Relaxed surfaces of Ca2PdSi (P21/m)

Miller indices refer to the conventional cell with roughly a = 5.6 Å, b = 4.3 Å, c = 8.4 Å, beta = 103.3°. A slab's termination, or an adsorbate's site, needn't be the most stable one. Unless it was free, the lattice is the bulk crystal's, which may come from another functional.

A (010) slab with CO added as an adsorbate (1 C, 16 Ca, 1 O, 8 Pd and 8 Si atoms), relaxed in r2SCAN with the first 16 atoms held:
34
Lattice="3.7815 8.1594 0 -7.0521 8.1594 0 0 0 21.7211" pbc="T T F"
Ca -3.098 7.58 6.203
Ca 2.319 7.58 6.203
Ca 0.333 3.511 6.323
Ca -1.302 11.671 6.323
Si -0.384 6.345 6.45
Si -2.02 14.504 6.45
Pd -3.979 10.429 6.46
Pd 1.437 10.429 6.46
Si -1.308 1.848 8.48
Ca -2.161 4.739 8.519
Ca -5.635 8.707 8.472
Ca -0.218 8.707 8.472
Si -2.943 10.007 8.48
Ca -3.796 12.899 8.519
Pd -4.852 5.901 8.593
Pd 0.564 5.901 8.593
Ca -3.053 7.597 10.534
Pd 1.574 10.452 10.612
Ca 0.469 3.467 10.745
Si -0.273 6.356 10.741
Pd -3.865 10.372 10.685
Ca -1.063 11.509 10.725
Si -2.051 14.33 10.747
Ca 2.383 7.66 10.806
Pd 0.881 5.766 12.688
Pd -4.541 6.448 12.67
Si -1.404 2.038 12.821
Si -2.916 9.762 12.807
Ca -3.519 12.737 12.83
Ca -1.972 5.118 13.149
Ca -5.739 8.896 13.122
Ca -0.215 8.551 13.155
C -3.028 7.881 13.323
O -2.003 7.333 13.961

A (010) slab with CO added as an adsorbate (1 C, 16 Ca, 1 O, 8 Pd and 8 Si atoms), relaxed in r2SCAN with the first 16 atoms held:
34
Lattice="3.7815 8.1594 0 -7.0521 8.1594 0 0 0 21.7211" pbc="T T F"
Ca -3.098 7.58 6.203
Ca 2.319 7.58 6.203
Ca 0.333 3.511 6.323
Ca -1.302 11.671 6.323
Si -0.384 6.345 6.45
Si -2.02 14.504 6.45
Pd -3.979 10.429 6.46
Pd 1.437 10.429 6.46
Si -1.308 1.848 8.48
Ca -2.161 4.739 8.519
Ca -5.635 8.707 8.472
Ca -0.218 8.707 8.472
Si -2.943 10.007 8.48
Ca -3.796 12.899 8.519
Pd -4.852 5.901 8.593
Pd 0.564 5.901 8.593
Pd -3.841 10.427 10.624
Pd 1.562 10.428 10.608
Ca 0.511 3.411 10.67
Ca -3.053 7.615 10.743
Ca 2.372 7.629 10.71
Ca -1.122 11.58 10.687
Si -1.962 14.469 10.742
Si -0.355 6.338 10.816
Si -1.252 1.812 12.737
Pd 0.771 5.845 12.845
Pd -4.692 5.911 12.76
Si -2.883 9.958 12.758
Ca -1.994 4.635 12.911
Ca -0.178 8.749 13.017
Ca -5.592 8.755 13.018
Ca -3.549 12.787 12.951
C 1.298 5.627 14.661
O 1.35 5.633 15.818

A (010) slab (16 Ca, 8 Pd and 8 Si atoms), relaxed in r2SCAN with the first 16 atoms held:
32
Lattice="3.7815 8.1594 0 -7.0521 8.1594 0 0 0 21.7211" pbc="T T F"
Ca -3.098 7.58 6.203
Ca 2.319 7.58 6.203
Ca 0.333 3.511 6.323
Ca -1.302 11.671 6.323
Si -0.384 6.345 6.45
Si -2.02 14.504 6.45
Pd -3.979 10.429 6.46
Pd 1.437 10.429 6.46
Si -1.308 1.848 8.48
Ca -2.161 4.739 8.519
Ca -5.635 8.707 8.472
Ca -0.218 8.707 8.472
Si -2.943 10.007 8.48
Ca -3.796 12.899 8.519
Pd -4.852 5.901 8.593
Pd 0.564 5.901 8.593
Pd -3.831 10.413 10.629
Pd 1.584 10.416 10.629
Ca 0.53 3.419 10.706
Si -0.325 6.308 10.744
Ca -1.109 11.579 10.705
Si -1.96 14.472 10.741
Ca -3.049 7.607 10.753
Ca 2.364 7.607 10.75
Si -1.249 1.807 12.77
Pd -4.702 5.887 12.76
Pd 0.707 5.883 12.767
Si -2.884 9.973 12.772
Ca -1.97 4.636 12.904
Ca -3.604 12.808 12.905
Ca -5.587 8.737 13.02
Ca -0.172 8.732 13.022
